Relaxed crystal structures

SmRu3B2 (P6/mmm), relaxed in PBE:
{"group": "P6/mmm", "cell": {"a": 5.54, "c": 3.032}, "sites": [["Sm", "1a", 0, 0, 0], ["Ru", "3g", 0.5, 0, 0.5], ["B", "2c", "1/3", "2/3", 0]]}

HfFe3B2 (P6/mmm), no spin, relaxed in PBE:
{"group": "P6/mmm", "cell": {"a": 4.947, "c": 2.937}, "sites": [["Hf", "1a", 0, 0, 0], ["Fe", "3g", 0.5, 0, 0.5], ["B", "2c", "1/3", "2/3", 0]]}

SmCo3B2 (P6/mmm), no spin, relaxed in PBE:
{"group": "P6/mmm", "cell": {"a": 5.065, "c": 3.007}, "sites": [["Sm", "1a", 0, 0, 0], ["Co", "3g", 0.5, 0, 0.5], ["B", "2c", "1/3", "2/3", 0]]}

HfCo2Be3 (P6/mmm), relaxed in PBE:
{"group": "P6/mmm", "cell": {"a": 4.649, "c": 3.542}, "sites": [["Hf", "1a", 0, 0, 0], ["Be", "3g", 0.5, 0, 0.5], ["Co", "2c", "1/3", "2/3", 0]]}

HfNi2Be3 (P6/mmm), no spin, relaxed in PBE:
{"group": "P6/mmm", "cell": {"a": 4.6, "c": 3.671}, "sites": [["Hf", "1a", 0, 0, 0], ["Be", "3g", 0.5, 0, 0.5], ["Ni", "2c", "1/3", "2/3", 0]]}

HfCo3Be2 (P6/mmm), relaxed in PBE:
{"group": "P6/mmm", "cell": {"a": 4.838, "c": 3.34}, "sites": [["Hf", "1a", 0, 0, 0], ["Co", "3g", 0.5, 0, 0.5], ["Be", "2c", "1/3", "2/3", 0]]}

HfCo3B2 (Cmmm), no spin, relaxed in PBE:
{"group": "Cmmm", "cell": {"a": 4.813, "b": 8.319, "c": 6.119}, "sites": [["Hf", "2a", 0, 0, 0], ["Hf", "2d", 0, 0, 0.5], ["Co", "4l", 0, 0.5, 0.2216], ["Co", "8m", 0.25, 0.25, 0.2652], ["B", "4i", 0, 0.3164, 0], ["B", "4j", 0, 0.3615, 0.5]]}
